Relaxed structures: Pnnm Pd2B(110) on Fd-3m ZnAl2S4(111)

4 cells of Pd2B(110) on 2 of ZnAl2S4(111), with [1-10] along [1-10]; the film is strained by +1.4% and −2.6% in the plane and +1.0% along its normal. The learned potential PET-MAD placed the film on the substrate, for up to three pairs of terminations. DFT then relaxed up to 6 Å on each side of the interface, with the rest of the substrate held and the rest of the film rigid, and the same atoms of each slab alone.

The interface (32 Al, 32 B, 64 Pd, 64 S and 16 Zn atoms), relaxed in r2SCAN+rVV10:
208
Lattice="-3.5291 6.1126 0 -10.5874 -6.1126 0 0 0 50.4" pbc="T T F"
Al -7.093 4.054 7.136
Zn -3.343 2.145 7.782
S -12.106 -2.916 7.859
S -8.985 -2.914 7.904
S -10.545 -0.215 7.907
S -3.549 -0.081 8.018
Zn -10.836 1.893 8.001
S -8.785 3.069 8.026
S -5.378 3.071 8.018
S -7.033 0.005 8.127
S -3.549 6.099 8.081
Al -10.546 -4.05 9.26
Al -12.31 -0.998 9.26
Al -8.848 -1.034 9.301
Al -5.424 -0.991 9.492
Al -7.098 1.902 9.49
Al -5.151 5.176 9.483
S -7.049 4.075 10.626
S -10.593 -2.041 10.661
S -8.965 -5.177 10.773
S -7.094 -1.911 10.827
S -8.733 0.922 10.83
S -5.387 0.963 10.834
S -1.633 0.988 10.799
S -3.49 4.203 10.8
Zn -7.117 -4.108 11.588
Zn -3.49 2.06 11.603
Al -7.058 0 12.279
Al 0 0 12.279
Zn -10.587 -2.038 13
Zn -3.529 -2.037 13
S -10.587 -4.225 13.773
S -12.482 -0.944 13.773
S -8.693 -0.944 13.773
S -5.423 -0.944 13.773
S -1.635 -0.944 13.773
S -7.058 1.888 13.773
S -7.058 -4.075 13.879
S -3.529 2.037 13.879
Al -8.823 -5.094 15.161
Al -7.058 -2.038 15.161
Al -8.823 1.019 15.161
Al -5.294 1.019 15.161
Al -1.765 1.019 15.161
Al -3.529 4.075 15.161
S -7.058 0 16.443
S 0 0 16.443
S -8.693 -3.131 16.549
S -5.423 -3.131 16.549
S -10.587 0.15 16.549
S -3.529 0.15 16.549
S -5.164 2.981 16.549
S -1.894 2.981 16.549
Zn -10.587 -2.038 17.322
Zn -3.529 -2.037 17.322
Al -7.058 -4.075 18.043
Al -3.529 2.037 18.043
Zn -7.058 0 18.763
Zn 0 0 18.763
S -8.693 -5.019 19.536
S -7.058 -2.188 19.536
S -8.953 1.094 19.536
S -5.164 1.094 19.536
S -1.894 1.094 19.536
S -3.529 3.925 19.536
S -10.587 -2.038 19.642
S -3.529 -2.037 19.642
Al -8.823 -3.056 20.924
Al -5.294 -3.056 20.924
Al -10.587 0 20.924
Al -3.529 0 20.924
Al -5.294 3.056 20.924
Al -1.765 3.056 20.924
S -7.058 -4.075 22.206
S -3.529 2.037 22.206
S -10.587 -3.925 22.312
S -12.222 -1.094 22.312
S -8.953 -1.094 22.312
S -5.164 -1.094 22.312
S -1.894 -1.094 22.312
S -7.058 2.187 22.312
Zn -7.058 0 23.085
Zn 0 0 23.085
Al -10.587 -2.038 23.806
Al -3.529 -2.037 23.806
Zn -7.096 -4.065 24.513
Zn -3.522 2.04 24.525
S -12.215 -3.003 25.293
S -8.983 -3.015 25.326
S -5.182 -2.977 25.267
S -10.606 -0.144 25.255
S -3.507 -0.147 25.317
S -5.413 3.15 25.256
S -7.076 -0.001 25.401
S -10.593 -6.096 25.45
Al -5.271 -1.024 26.621
Al -7.01 2.08 26.601
Al -12.322 -1.057 26.7
Al -8.933 -1.072 26.652
Al -10.69 -4.06 26.835
Al -1.753 -1.002 26.765
S -8.716 0.985 27.917
S -3.522 4.018 27.899
S -7.082 -1.864 28.006
S -5.379 0.937 28.049
S -7.065 4.02 27.976
S -10.604 -1.996 28.058
S -12.453 0.904 28.051
S -1.588 0.854 28.247
Zn -7.151 -4.003 28.658
Zn -3.446 1.938 28.941
Al -6.961 -0.047 29.37
Pd -11.674 -0.067 30.184
Pd -6.459 3.182 30.175
Pd -3.641 4.474 30.225
Pd -8.91 1.313 30.307
Pd -10.605 -4.961 31.15
Pd -7.917 -3.498 31.29
Pd -5.298 -1.916 31.297
Pd -2.614 -0.345 31.265
B -9.948 -3.053 31.525
B -5.093 3.906 31.548
B -7.316 -1.505 31.575
B -13.043 -0.713 31.59
B -4.613 0.038 31.559
B -10.398 0.74 31.631
B -2.008 1.616 31.572
Pd -4.027 2.014 31.624
B -7.719 2.376 31.623
Pd -9.329 -1.122 31.827
Pd -6.636 0.467 31.765
Pd -11.934 -2.575 31.855
Pd -11.792 0.136 33.007
Pd -9.156 1.726 33
Pd -6.415 3.172 32.98
Pd -3.851 4.765 32.977
Pd -9.695 -3.474 33.611
Pd -7.043 -1.937 33.639
Pd -4.383 -0.401 33.618
Pd -1.72 1.101 33.617
Pd -9.524 -0.679 34.735
Pd -6.875 0.842 34.709
Pd -4.21 2.369 34.712
Pd -12.171 -2.213 34.753
B -11.111 -4.052 35.043
B -8.475 -2.517 35.039
B -5.815 -0.992 35.037
B -3.16 0.535 35.04
B -3.61 4.358 35.047
B -11.554 -0.224 35.075
B -8.903 1.307 35.053
B -6.244 2.819 35.057
Pd -5.642 4.81 35.349
Pd -13.583 0.232 35.38
Pd -10.939 1.764 35.351
Pd -8.27 3.288 35.368
Pd -9.91 -3.072 36.446
Pd -7.263 -1.544 36.446
Pd -4.616 -0.016 36.446
Pd -1.969 1.512 36.446
Pd -11.303 -0.642 37.109
Pd -8.656 0.886 37.109
Pd -6.009 2.414 37.109
Pd -3.363 3.942 37.109
Pd -10.274 -5.5 38.198
Pd -7.627 -3.972 38.198
Pd -4.98 -2.444 38.198
Pd -2.334 -0.915 38.198
B -9.653 -3.521 38.513
B -7.006 -1.993 38.513
B -12.735 -1.224 38.523
B -4.359 -0.465 38.513
B -10.088 0.304 38.523
B -1.712 1.063 38.513
B -7.441 1.832 38.523
B -4.794 3.36 38.523
Pd -11.674 -3.072 38.859
Pd -9.027 -1.544 38.859
Pd -6.38 -0.015 38.859
Pd -3.733 1.513 38.859
Pd -11.519 -0.279 39.936
Pd -8.872 1.249 39.936
Pd -6.225 2.777 39.936
Pd -3.578 4.306 39.936
Pd -9.39 -3.965 40.553
Pd -6.744 -2.437 40.553
Pd -4.097 -0.909 40.553
Pd -1.45 0.619 40.553
Pd -11.91 -2.661 41.727
Pd -9.264 -1.133 41.727
Pd -6.617 0.395 41.727
Pd -3.97 1.923 41.727
B -10.833 -4.526 41.998
B -8.186 -2.998 41.998
B -5.539 -1.469 41.998
B -2.892 0.059 41.998
B -11.268 -0.726 42.067
B -8.621 0.802 42.067
B -5.974 2.33 42.067
B -3.327 3.859 42.067
Pd -13.284 -0.288 42.319
Pd -10.637 1.24 42.319
Pd -7.99 2.768 42.319
Pd -5.343 4.296 42.319
Pd -9.597 -3.613 43.307
Pd -6.95 -2.085 43.307
Pd -4.303 -0.557 43.307
Pd -1.657 0.971 43.307

The strained slab of Pnnm Pd2B(110) alone (32 B and 64 Pd atoms), relaxed in r2SCAN+rVV10:
96
Lattice="-3.5291 6.1126 0 -10.5874 -6.1126 0 0 0 26.88" pbc="T T F"
Pd -11.533 -0.263 6.925
Pd -8.888 1.268 6.924
Pd -6.242 2.799 6.924
Pd -3.594 4.324 6.925
Pd -10.493 -5.119 7.949
Pd -7.847 -3.591 7.949
Pd -5.2 -2.063 7.949
Pd -2.553 -0.535 7.949
B -9.868 -3.146 8.178
B -7.221 -1.618 8.179
B -4.574 -0.091 8.179
B -1.927 1.437 8.179
B -12.95 -0.865 8.255
B -10.303 0.664 8.255
B -7.656 2.191 8.254
B -5.009 3.719 8.255
Pd -11.874 -2.729 8.457
Pd -9.227 -1.2 8.457
Pd -6.58 0.328 8.456
Pd -3.934 1.856 8.456
Pd -11.754 0.122 9.668
Pd -9.107 1.649 9.667
Pd -6.46 3.177 9.667
Pd -3.814 4.706 9.668
Pd -9.646 -3.531 10.286
Pd -6.999 -2.004 10.287
Pd -4.352 -0.476 10.287
Pd -1.705 1.052 10.287
Pd -12.141 -2.263 11.347
Pd -9.494 -0.735 11.348
Pd -6.847 0.793 11.348
Pd -4.2 2.321 11.347
B -11.084 -4.098 11.697
B -8.437 -2.57 11.697
B -5.79 -1.043 11.698
B -11.517 -0.286 11.715
B -3.143 0.486 11.698
B -8.87 1.242 11.715
B -6.223 2.77 11.715
B -3.577 4.299 11.716
Pd -13.55 0.178 12.033
Pd -10.903 1.706 12.033
Pd -8.256 3.234 12.033
Pd -5.609 4.762 12.033
Pd -9.879 -3.13 13.1
Pd -7.232 -1.602 13.1
Pd -4.585 -0.074 13.1
Pd -1.938 1.454 13.1
Pd -11.272 -0.7 13.763
Pd -8.626 0.828 13.763
Pd -5.979 2.356 13.763
Pd -3.332 3.884 13.763
Pd -10.243 -5.558 14.852
Pd -7.596 -4.03 14.852
Pd -4.95 -2.502 14.852
Pd -2.303 -0.974 14.852
B -9.622 -3.579 15.167
B -6.975 -2.051 15.167
B -12.704 -1.282 15.177
B -4.328 -0.523 15.167
B -10.057 0.246 15.177
B -1.681 1.005 15.167
B -7.41 1.774 15.177
B -4.763 3.302 15.177
Pd -11.643 -3.13 15.514
Pd -8.996 -1.602 15.514
Pd -6.349 -0.073 15.514
Pd -3.703 1.455 15.514
Pd -11.488 -0.337 16.59
Pd -8.841 1.191 16.59
Pd -6.195 2.719 16.59
Pd -3.548 4.248 16.59
Pd -9.36 -4.023 17.207
Pd -6.713 -2.495 17.207
Pd -4.066 -0.967 17.207
Pd -1.419 0.561 17.207
Pd -11.88 -2.719 18.381
Pd -9.233 -1.191 18.381
Pd -6.586 0.337 18.381
Pd -3.939 1.865 18.381
B -10.802 -4.584 18.652
B -8.155 -3.055 18.652
B -5.508 -1.527 18.652
B -11.237 -0.784 18.721
B -2.862 0.001 18.652
B -8.59 0.744 18.721
B -5.943 2.272 18.721
B -3.296 3.801 18.721
Pd -13.253 -0.346 18.973
Pd -10.606 1.182 18.973
Pd -7.959 2.71 18.973
Pd -5.313 4.238 18.973
Pd -9.566 -3.671 19.961
Pd -6.92 -2.143 19.961
Pd -4.273 -0.615 19.961
Pd -1.626 0.913 19.961
